Relaxed surfaces of Ca3Ni3Ga8 (Immm)

Miller indices refer to the conventional cell with roughly a = 4.2 Å, b = 9.8 Å, c = 12.3 Å. A slab's termination, or an adsorbate's site, needn't be the most stable one. Unless it was free, the lattice is the bulk crystal's, which may come from another functional.

A (001) slab (6 Ca, 16 Ga and 6 Ni atoms), relaxed in RPBE:
28
Lattice="4.2541 0 0 0 9.9183 0 0 0 25.6686" pbc="T T F"
Ca 0 0 7.573
Ga 0 3.652 7.709
Ga 0 6.266 7.709
Ga 2.127 2.131 8.278
Ga 2.127 7.787 8.278
Ni 2.127 0 9.556
Ni 0 2.324 9.768
Ca 2.127 4.959 9.798
Ni 0 7.594 9.768
Ga 2.127 2.041 11.061
Ga 2.127 7.877 11.061
Ca 0 0 11.854
Ga 0 3.53 11.898
Ga 0 6.388 11.898
Ga 2.127 1.429 13.771
Ca 2.127 4.959 13.815
Ga 2.127 8.489 13.771
Ga 0 2.918 14.607
Ga 0 7 14.607
Ca 0 0 15.871
Ni 2.127 2.635 15.901
Ni 2.127 7.284 15.901
Ni 0 4.959 16.113
Ga 0 2.828 17.39
Ga 0 7.091 17.39
Ga 2.127 1.307 17.96
Ga 2.127 8.611 17.96
Ca 2.127 4.959 18.096

A (001) slab with H added as an adsorbate (12 Ca, 32 Ga, 1 H and 12 Ni atoms), relaxed in RPBE with the first 28 atoms held:
57
Lattice="8.5083 0 0 0 9.9183 0 0 0 25.6686" pbc="T T F"
Ca 0 0 6.323
Ca 4.254 0 6.323
Ga 0 3.652 6.459
Ga 4.254 3.652 6.459
Ga 0 6.266 6.459
Ga 4.254 6.266 6.459
Ga 2.127 2.131 7.028
Ga 6.381 2.131 7.028
Ga 2.127 7.787 7.028
Ga 6.381 7.787 7.028
Ni 2.127 0 8.306
Ni 6.381 0 8.306
Ni 0 2.324 8.518
Ni 4.254 2.324 8.518
Ca 2.127 4.959 8.548
Ca 6.381 4.959 8.548
Ni 0 7.594 8.518
Ni 4.254 7.594 8.518
Ga 2.127 2.041 9.811
Ga 6.381 2.041 9.811
Ga 2.127 7.877 9.811
Ga 6.381 7.877 9.811
Ca 0 0 10.604
Ca 4.254 0 10.604
Ga 0 3.53 10.648
Ga 4.254 3.53 10.648
Ga 0 6.388 10.648
Ga 4.254 6.388 10.648
Ga 2.127 1.4 12.529
Ga 6.381 1.413 12.527
Ca 2.127 4.951 12.54
Ga 2.127 8.495 12.507
Ga 6.381 8.488 12.524
Ca 6.381 4.965 12.563
Ga 0 2.9 13.331
Ga 4.254 2.9 13.331
Ga 4.267 7.005 13.308
Ga 8.495 7.005 13.308
Ni 2.127 2.635 14.645
Ni 6.381 2.642 14.649
Ni 2.127 7.249 14.594
Ca 4.299 9.899 14.638
Ca 8.464 9.899 14.638
Ni 6.381 7.378 14.736
Ni 0.029 4.934 14.832
Ni 4.225 4.934 14.832
Ga 0.022 7.081 16.032
Ga 4.232 7.081 16.032
Ga 4.269 2.824 16.118
Ga 8.493 2.824 16.118
Ga 2.127 1.286 16.667
Ga 6.381 1.291 16.682
Ga 2.127 8.589 16.656
Ca 2.127 4.946 16.831
Ca 6.381 5.02 16.827
Ga 6.381 8.567 16.917
H 6.381 7.98 18.411

A (001) slab with H added as an adsorbate (12 Ca, 32 Ga, 1 H and 12 Ni atoms), relaxed in RPBE with the first 28 atoms held:
57
Lattice="8.5083 0 0 0 9.9183 0 0 0 25.6686" pbc="T T F"
Ca 0 0 6.323
Ca 4.254 0 6.323
Ga 0 3.652 6.459
Ga 4.254 3.652 6.459
Ga 0 6.266 6.459
Ga 4.254 6.266 6.459
Ga 2.127 2.131 7.028
Ga 6.381 2.131 7.028
Ga 2.127 7.787 7.028
Ga 6.381 7.787 7.028
Ni 2.127 0 8.306
Ni 6.381 0 8.306
Ni 0 2.324 8.518
Ni 4.254 2.324 8.518
Ca 2.127 4.959 8.548
Ca 6.381 4.959 8.548
Ni 0 7.594 8.518
Ni 4.254 7.594 8.518
Ga 2.127 2.041 9.811
Ga 6.381 2.041 9.811
Ga 2.127 7.877 9.811
Ga 6.381 7.877 9.811
Ca 0 0 10.604
Ca 4.254 0 10.604
Ga 0 3.53 10.648
Ga 4.254 3.53 10.648
Ga 0 6.388 10.648
Ga 4.254 6.388 10.648
Ga 2.128 1.429 12.516
Ga 6.38 1.429 12.516
Ca 2.13 4.985 12.524
Ca 6.378 4.985 12.524
Ga 2.141 8.514 12.567
Ga 6.367 8.514 12.567
Ga 0 2.906 13.293
Ga 4.254 2.967 13.337
Ga 0 7.032 13.299
Ga 4.254 7.019 13.37
Ca 0 0.009 14.626
Ca 4.254 0.063 14.576
Ni 2.131 2.704 14.619
Ni 6.378 2.704 14.619
Ni 0 5.003 14.717
Ni 2.091 7.214 14.705
Ni 6.417 7.214 14.705
Ni 4.254 5 14.882
Ga 0 2.873 16.062
Ga 4.254 2.891 16.133
Ga 4.254 7.104 16.161
Ga 0 7.172 16.182
Ga 2.187 8.704 16.627
Ga 6.321 8.704 16.627
Ga 2.126 1.371 16.667
Ga 6.382 1.371 16.667
Ca 2.036 4.995 16.874
Ca 6.472 4.995 16.874
H 0 6.189 17.633

A (001) slab with CO added as an adsorbate (1 C, 12 Ca, 32 Ga, 12 Ni and 1 O atoms), relaxed in RPBE with the first 28 atoms held:
58
Lattice="8.5083 0 0 0 9.9183 0 0 0 25.6686" pbc="T T F"
Ca 0 0 6.323
Ca 4.254 0 6.323
Ga 0 3.652 6.459
Ga 4.254 3.652 6.459
Ga 0 6.266 6.459
Ga 4.254 6.266 6.459
Ga 2.127 2.131 7.028
Ga 6.381 2.131 7.028
Ga 2.127 7.787 7.028
Ga 6.381 7.787 7.028
Ni 2.127 0 8.306
Ni 6.381 0 8.306
Ni 0 2.324 8.518
Ni 4.254 2.324 8.518
Ca 2.127 4.959 8.548
Ca 6.381 4.959 8.548
Ni 0 7.594 8.518
Ni 4.254 7.594 8.518
Ga 2.127 2.041 9.811
Ga 6.381 2.041 9.811
Ga 2.127 7.877 9.811
Ga 6.381 7.877 9.811
Ca 0 0 10.604
Ca 4.254 0 10.604
Ga 0 3.53 10.648
Ga 4.254 3.53 10.648
Ga 0 6.388 10.648
Ga 4.254 6.388 10.648
Ga 2.133 1.42 12.528
Ga 6.38 1.427 12.515
Ca 2.125 4.96 12.536
Ca 6.383 4.96 12.546
Ga 2.133 8.499 12.529
Ga 6.38 8.494 12.514
Ga 0.001 2.916 13.319
Ga 4.254 2.929 13.335
Ga 0.001 7.004 13.318
Ga 4.254 6.991 13.334
Ca 4.279 0.001 14.58
Ca 8.502 0.001 14.585
Ni 2.123 2.686 14.645
Ni 6.384 2.656 14.642
Ni 2.123 7.231 14.646
Ni 6.384 7.266 14.641
Ni 0.006 4.96 14.824
Ni 4.234 4.96 14.851
Ga 4.259 2.837 16.112
Ga 8.498 2.841 16.107
Ga 4.259 7.083 16.112
Ga 8.498 7.08 16.106
Ga 2.136 1.292 16.63
Ga 2.136 8.629 16.628
Ga 6.385 1.299 16.671
Ga 6.385 8.621 16.671
Ca 2.119 4.959 16.901
Ca 6.402 4.961 16.927
C 8.304 4.971 18.605
O 0.815 4.973 19.198
